Relaxed structures from a DFT study of an O vacancy near the interface of amorphous HfO2 on amorphous InGa3Zn2O8

They can include metastable forms and reference structures, such as a clean host or a free molecule. Learned potentials proposed many of the starting structures, and made any amorphous part.

A periodic cell (Ga60Hf80In20O319Zn40, charge +1, net moment 1 μB), relaxed in HSE06:
519
Lattice="11 11 0 -11 11 0 0 0 25.96" pbc="T T T"
O -4.759 8.418 0.012
O 6.259 8.409 0.019
Ga 0.864 15.837 0.139
Ga 0.868 4.857 0.151
O 0.646 1.352 0.411
O 0.626 12.341 0.395
Ga -9.214 9.362 0.556
Ga 1.784 9.389 0.561
O -6.708 10.994 0.665
O 4.27 11.012 0.668
O 4.498 16.759 0.74
O 4.534 5.771 0.76
O -0.717 5.862 0.924
O 0.424 8.157 0.875
O -7.581 8.461 0.908
O 3.416 8.476 0.903
O -0.768 16.868 0.945
O 0.46 19.094 0.854
Zn -6.223 12.889 1
Zn 4.751 12.905 0.987
In -1.249 13.355 1.038
In -1.237 2.456 1.107
O -3.271 9.938 1.292
O 7.714 10 1.292
O 1.823 5.527 1.639
O 1.82 16.479 1.635
O -3.82 5.859 1.693
Zn -3.682 11.814 1.677
Zn 7.286 11.883 1.68
O -3.756 16.716 1.724
Zn -3.937 7.966 1.769
Zn 7.019 8.087 1.798
In -1.206 9.759 1.826
In 9.787 9.844 1.813
O -9.962 10.369 1.957
O 1.051 10.396 1.97
Zn 5.707 15.588 2.05
Ga -6.507 9.775 2.083
Ga 4.463 9.795 2.09
O -4.699 13.62 2.134
O 6.207 13.631 2.137
Zn -5.293 15.566 2.132
Ga 0.503 6.776 2.249
Ga -9.589 12.297 2.154
Ga 1.371 12.31 2.16
O -7.832 13.032 2.203
O 3.114 13.057 2.186
Ga 0.543 17.748 2.236
O 0.601 3.035 2.413
In 3.461 6.768 2.434
O -2.007 7.76 2.373
O 0.449 14.012 2.409
In 3.481 17.775 2.442
O -2.079 18.824 2.385
O -2.096 3.743 2.546
Ga -2.115 5.632 2.537
O -1.666 11.844 2.479
O 9.351 11.878 2.475
Ga -2.094 16.884 2.526
Zn 2.604 3.853 2.7
Zn 2.655 14.874 2.681
O -5.785 8.085 2.863
O 5.21 8.096 2.856
O -5.227 11.055 2.983
O 5.75 11.073 2.97
O 1.721 7.848 3.13
O 1.719 18.825 3.14
O 4.215 4.918 3.376
O 4.245 15.929 3.367
O -0.41 5.803 3.539
O -7.662 10.153 3.473
O 3.332 10.175 3.493
O -0.425 16.732 3.479
Zn 7.544 13.901 3.609
Ga -9.492 9.644 3.726
Ga 1.503 9.646 3.732
Zn -6.98 11.991 3.73
Zn 4.022 12.026 3.707
Zn -3.579 13.635 3.727
Ga 0.151 4.082 3.898
Ga 0.211 15.063 3.933
O -0.712 9.63 3.976
O -0.735 20.648 3.959
O -9.83 11.746 4.087
O 1.153 11.784 4.096
O -2.817 6.032 4.311
O -2.77 17.091 4.324
In -1.96 7.941 4.508
Ga -4.281 10.611 4.471
Ga 6.706 10.692 4.466
In -0.924 11.774 4.511
In 10.08 11.8 4.507
O 1.926 15.296 4.537
O 1.886 4.304 4.566
In -2.023 19.058 4.563
Ga -5.576 7.858 4.717
Ga 5.393 7.891 4.719
O -3.92 8.859 4.699
O 7.037 8.923 4.691
O 3.478 6.925 4.882
O -3.009 11.961 4.937
O 8.018 11.958 4.95
O 3.473 17.909 4.877
O -0.756 2.966 5.041
O -0.832 14.002 5.01
O -4.44 14.606 5.079
O 6.597 14.556 5.098
Ga 3.448 5.077 5.162
Ga 3.501 16.067 5.161
O -7.325 12.953 5.299
O 3.663 12.974 5.28
Ga -3.773 16.209 5.541
Ga -3.788 5.18 5.567
O 1.595 9.301 5.584
O 1.593 20.278 5.572
O -5.121 6.414 5.719
O 5.914 6.46 5.706
O -5.149 11.217 5.972
O 5.842 11.265 5.98
In -9.11 12.242 6.035
In 1.898 12.238 6.037
Ga 2.75 8.036 6.14
Ga 2.755 19.022 6.133
Zn -5.966 13.929 6.198
Zn 5.06 13.89 6.182
O -6.435 8.681 6.344
O 4.558 8.7 6.349
O -1.275 7.892 6.457
O -1.281 18.922 6.479
O -0.2 0.321 6.561
O -0.216 11.323 6.555
Zn 0.003 9.313 6.699
Zn 0.029 20.317 6.718
Ga -0.562 3.4 6.811
O 4.058 4.558 6.837
Ga -3.59 12.072 6.785
Ga 7.441 12.104 6.77
Ga -0.593 14.406 6.798
O 4.069 15.526 6.835
Ga -6.274 10.363 7.121
Ga 4.734 10.382 7.12
O 1.04 2.636 7.325
O -0.464 5.144 7.296
O -3.059 5.181 7.282
O 1.018 13.645 7.3
O -3.053 16.179 7.261
O -0.462 16.154 7.269
Zn -5.342 7.219 7.42
Zn 5.655 7.224 7.417
O -7.989 10.984 7.386
O 3.016 11 7.39
O -1.92 2.324 7.575
Ga -1.883 6.608 7.627
O -4.697 13.319 7.566
O -1.934 13.322 7.57
O 6.317 13.324 7.583
Ga -1.886 17.612 7.626
O 2.039 7.428 7.713
O 2.038 18.428 7.71
O -2.701 10.747 7.776
O 8.299 10.758 7.781
O -3.6 7.642 8.223
O 7.402 7.642 8.225
Ga -1.105 11.648 8.196
Ga 9.901 11.647 8.198
Zn 0.92 5.895 8.286
Zn 0.916 16.892 8.281
O -5.218 10.403 8.602
O 5.78 10.395 8.607
In -3.317 3.607 8.69
O 0.402 9.802 8.662
In -3.329 14.609 8.679
O 0.411 20.802 8.673
Ga 4.193 4.68 8.781
Ga 4.202 15.668 8.775
O -6.461 6.654 8.891
O 4.541 6.668 8.893
Ga -3.56 9.405 8.854
Ga 7.445 9.41 8.852
Ga -8.8 10.336 8.915
Ga 2.193 10.339 8.909
Zn 1.773 2.658 9.029
Zn 1.759 13.667 9.009
O -7.233 13.88 9.147
O 3.754 13.877 9.143
O -0.805 6.893 9.216
Zn -5.544 12.548 9.19
Zn 5.469 12.543 9.191
O -0.803 17.887 9.213
Ga 2.846 18.388 9.448
Ga 2.847 7.395 9.451
O 2.373 5.464 9.598
O -7.54 9.174 9.582
O 3.451 9.182 9.585
O -4.998 15.645 9.551
O 6.004 15.635 9.562
O 2.363 16.463 9.593
Ga -0.282 8.688 10.016
O -9.051 11.78 9.975
O 1.933 11.786 9.961
O -1.11 11.99 10.024
O 9.9 11.989 10.027
Ga -0.279 19.685 10.02
O -2.06 9.319 10.12
O 8.945 9.316 10.121
O -3.835 13.063 10.092
O 7.174 13.058 10.102
In -4.687 6.635 10.201
In 6.314 6.642 10.199
O -2.137 4.16 10.448
O -2.143 15.161 10.437
O -4.582 8.827 10.474
O 6.423 8.831 10.476
O 1.337 7.827 10.601
O 1.339 18.827 10.602
Ga -1.449 5.866 10.686
Ga -6.138 9.884 10.682
Ga 4.865 9.887 10.675
Ga -1.451 16.864 10.683
O 1.126 3.15 10.766
O -6.185 11.702 10.771
O 4.81 11.706 10.765
O 1.116 14.152 10.754
Ga -2.702 11.944 11.009
Ga 8.309 11.941 11.015
Zn -10.523 11.445 11.133
Zn 0.47 11.447 11.129
O -2.86 6.857 11.166
In -7.692 12.998 11.213
In 3.297 12.999 11.197
O -2.859 17.857 11.167
Ga 1.844 4.809 11.41
Ga 1.838 15.808 11.403
Zn -3.745 14.484 11.574
Zn 7.253 14.477 11.579
O 3.536 4.019 11.693
O -0.027 5.324 11.695
Ga -3.054 8.811 11.672
Ga 7.949 8.81 11.674
O 3.529 15.018 11.688
O -0.031 16.322 11.694
O 0.086 9.596 11.844
O 0.089 20.596 11.849
O -5.914 6.664 11.878
O 5.088 6.667 11.878
In -0.709 3.146 12.045
In -0.711 14.145 12.043
O -3.318 10.691 12.198
O 7.693 10.688 12.203
O -6.473 9.369 12.391
O 4.532 9.376 12.388
Ga 4.728 5.052 12.537
Ga 1.137 8.032 12.492
O -2.626 13.102 12.496
O 8.378 13.1 12.503
Ga 4.722 16.047 12.534
Ga 1.137 19.031 12.494
O 0 1.288 12.819
O 2.109 6.316 12.819
O -0.002 12.288 12.817
O 2.106 17.316 12.819
O -8.175 11.95 12.931
O 2.819 11.95 12.919
O -4.774 15.11 12.985
O 6.222 15.108 12.984
Zn -5.302 8.052 13.192
Zn 5.699 8.059 13.191
O 1.278 3.717 13.344
O 1.276 14.715 13.338
O -0.403 7.406 13.409
O -3.397 8.248 13.359
O 7.604 8.246 13.361
O -0.403 18.405 13.41
Zn -0.605 10.412 13.464
Zn 10.395 10.413 13.467
Zn -7.546 10.218 13.628
Zn 3.454 10.223 13.622
O -1.29 4.2 13.816
O -1.291 15.198 13.816
Hf 0.256 5.52 13.876
Hf 0.254 16.519 13.874
Hf 1.572 1.937 14.108
O 2.114 8.613 14.05
Hf -3.58 11.796 14.088
Hf 7.424 11.796 14.091
Hf 1.574 12.937 14.104
O 2.111 19.612 14.054
O 4.301 5.236 14.38
O 4.298 16.234 14.378
Zn -2.074 7.469 14.522
Zn -2.074 18.467 14.525
Hf 3.185 6.923 14.708
O -2.067 10.678 14.72
O 8.935 10.677 14.726
O -5.261 13.019 14.72
O 5.741 13.017 14.72
Hf 3.183 17.921 14.708
O -6.074 7.93 14.969
O 4.929 7.931 14.97
O -10.46 10.786 15.06
O 0.539 10.784 15.056
Hf -5.263 15.009 15.054
Hf 5.737 15.008 15.052
O -4.868 10.609 15.269
O 6.135 10.608 15.272
O -2.518 13.126 15.333
O 8.484 13.126 15.336
O 1.666 5.681 15.367
O 1.665 16.677 15.365
O -7.697 10.572 15.527
O 3.303 10.575 15.523
O -7.96 13.436 15.502
O 3.042 13.435 15.499
O -3.671 5.044 15.604
O -0.916 5.939 15.62
O -3.671 16.044 15.608
O -0.917 16.938 15.619
O 0.415 2.183 15.765
Hf -1.861 4.081 15.812
O 0.417 13.181 15.763
Hf -1.861 15.08 15.812
Hf -1.049 11.84 16.1
Hf 9.951 11.841 16.106
Hf -6.393 11.973 16.112
Hf 4.611 11.971 16.113
O -3.035 7.887 16.15
Hf -9.422 9.448 16.154
Hf 1.58 9.45 16.153
O -3.033 18.887 16.154
Hf -4.828 8.847 16.425
Hf 6.173 8.847 16.427
O 2.718 7.675 16.598
O 2.714 18.672 16.598
O 0.005 8.1 16.713
O 0.003 19.099 16.714
O -5.586 14.946 17.045
O 5.414 14.942 17.041
O -0.038 4.108 17.061
Hf 0.684 6.191 17.08
O -0.037 15.106 17.059
Hf 0.682 17.19 17.077
Hf 1.834 2.978 17.154
Hf 1.836 13.977 17.152
O -0.892 10.373 17.493
O 10.108 10.373 17.499
O -5.506 7.173 17.554
O 5.495 7.171 17.556
O -5.053 12.196 17.612
O 5.952 12.194 17.614
O -2.549 4.264 17.727
Hf -1.861 8.482 17.739
O -2.548 15.265 17.729
Hf -1.861 19.482 17.743
Hf -4.146 5.604 17.81
Hf -4.147 16.601 17.815
O -1.465 1.827 17.881
O -6.055 9.697 17.915
O -3.511 9.678 17.898
O 4.945 9.696 17.915
O 7.49 9.677 17.903
O -8.842 10.079 17.895
O 2.158 10.08 17.895
O -1.463 12.827 17.876
O -7.5 12.863 17.887
O 3.503 12.861 17.885
O 2.18 4.818 18.011
O 2.178 15.817 18.009
Hf -7.308 8.066 18.431
Hf 3.695 8.065 18.433
O 1.057 1.765 18.561
O 1.06 12.766 18.562
O -2.751 6.832 18.681
O -2.754 17.833 18.687
Hf -5.725 13.821 18.803
Hf 5.281 13.822 18.801
Hf -0.935 3.639 18.906
O -0.235 5.751 18.918
Hf -0.933 14.638 18.904
O -0.238 16.751 18.916
O 1.67 7.499 18.99
O 1.666 18.501 18.99
Hf -4.594 10.92 19.202
Hf 6.409 10.921 19.207
Hf -0.922 11.41 19.242
Hf 10.077 11.412 19.247
Hf -8.325 11.486 19.31
Hf 2.678 11.485 19.311
O -4.893 15.728 19.445
O 6.098 15.737 19.435
O -0.858 8.418 19.543
O -0.861 19.42 19.549
O 3.846 6.43 19.666
O 3.84 17.429 19.66
O -4.088 13.078 19.796
O 6.914 13.081 19.802
Hf 1.786 5.61 19.919
Hf 1.785 16.611 19.915
O -6.374 11.924 19.985
O 4.631 11.922 19.985
O -7.732 9.402 20.089
O 3.274 9.404 20.087
O -2.637 10.792 20.1
O 8.364 10.794 20.109
O -10.22 10.772 20.171
O 0.779 10.773 20.173
O 0.741 3.886 20.327
O -2.124 4.516 20.287
O 0.742 14.886 20.325
O -2.12 15.515 20.291
Hf -1.534 6.498 20.445
O -1.114 13.065 20.443
O -6.806 14.434 20.438
O 4.193 14.431 20.43
Hf -1.536 17.499 20.445
O -1.117 2.067 20.45
Hf 0.97 8.758 20.503
Hf 0.97 19.76 20.503
O -4.864 9.739 20.913
O 6.143 9.737 20.92
O -8.631 12.583 21.131
O 2.375 12.58 21.131
Hf 4.737 5.319 21.181
Hf 4.738 16.317 21.172
O 0.416 6.783 21.274
O -2.947 7.677 21.319
Hf -3.425 14.277 21.26
Hf 7.585 14.27 21.272
O 0.41 17.783 21.271
O -2.939 18.682 21.331
Hf 0.571 2.272 21.522
Hf 0.574 13.268 21.513
O 2.665 5.59 21.747
O 2.66 16.592 21.743
Hf -2.909 9.623 21.784
Hf 8.1 9.627 21.794
Hf -6.626 9.045 21.86
Hf 4.378 9.046 21.862
O -0.736 9.448 21.923
O -0.734 20.471 21.929
O -4.371 4.913 21.987
O -5.72 7.177 22.007
O 5.284 7.178 22.018
Hf -6.792 12.996 21.991
Hf 4.219 12.996 21.986
O -4.372 15.916 21.995
O 2.289 8.436 22.137
O 2.281 19.434 22.139
O -1.872 5.731 22.507
O -6.761 10.959 22.527
O 4.251 10.958 22.53
O -4.783 13.149 22.503
O 6.225 13.151 22.513
O -1.873 16.73 22.516
O -2.303 2.799 22.907
Hf -3.778 6.689 22.944
O -2.312 13.796 22.892
O -6.765 14.959 22.906
O 4.234 14.961 22.892
Hf -3.777 17.689 22.953
O 0.493 3.45 23.125
Hf 1.641 6.77 23.067
O 0.49 14.442 23.124
Hf 1.632 17.768 23.061
O 0.429 0.93 23.239
O 0.422 11.923 23.229
O -3.87 8.732 23.448
O 7.142 8.733 23.462
O -2.343 10.743 23.459
O 8.666 10.743 23.487
Hf -0.352 10.141 23.716
Hf -0.34 21.15 23.729
Hf -1.315 4.337 23.82
Hf -1.326 15.322 23.815
O 0.368 8.217 23.985
O -6.758 8.919 24.012
O 4.256 8.921 24.02
O -7.83 12.704 24.024
O 3.175 12.704 24.012
O 0.34 19.209 23.97
O 3.097 6.349 24.42
Hf -3.91 13.207 24.385
Hf 7.103 13.235 24.406
O 3.085 17.349 24.411
O 0.301 5.792 24.486
O -5.226 5.973 24.469
O 5.781 5.964 24.48
O 0.295 16.788 24.506
Hf -7.07 10.857 24.558
Hf 3.935 10.859 24.559
Hf 1.279 2.164 24.675
O -4.926 11.317 24.692
O 6.088 11.328 24.715
Hf 1.285 13.147 24.659
Hf 4.144 4.48 24.774
O -2.577 6.731 24.751
Hf 4.135 15.487 24.76
O -2.587 17.707 24.767
O -2.974 3.993 24.981
O -9.082 10.312 24.974
O 1.929 10.336 24.975
O -2.966 14.947 24.996
Hf -3.506 9.934 25.112
Hf 7.494 9.944 25.116
Hf -0.812 7.361 25.373
Hf -6.388 7.46 25.35
Hf 4.617 7.455 25.361
O -5.573 14.011 25.422
O 5.42 14.027 25.409
Hf -0.822 18.364 25.369
O -0.327 3.499 25.521
O 2.331 3.819 25.465
O -1.41 9.421 25.462
O -0.333 14.493 25.517
O 2.327 14.805 25.453
O -1.396 20.429 25.501
Zn -3.769 5.53 25.785
O -2.78 12.279 25.846
Zn -3.773 16.49 25.795
O 8.226 12.37 25.894
